Relaxed crystal structures

LiHfIrSn (F-43m), relaxed in r2SCAN:
{"group": "F-43m", "cell": {"a": 6.519}, "sites": [["Sn", "4a", 0, 0, 0], ["Ir", "4b", 0.5, 0.5, 0.5], ["Hf", "4c", 0.25, 0.25, 0.25], ["Li", "4d", 0.75, 0.75, 0.75]]}

LiHfIrSn (P4mm), relaxed in r2SCAN:
{"group": "P4mm", "cell": {"a": 3.488, "c": 6.045}, "sites": [["Hf", "1a", 0, 0, 0], ["Ir", "1b", 0.5, 0.5, 0.1838], ["Sn", "1a", 0, 0, 0.4861], ["Li", "1b", 0.5, 0.5, 0.7062]]}
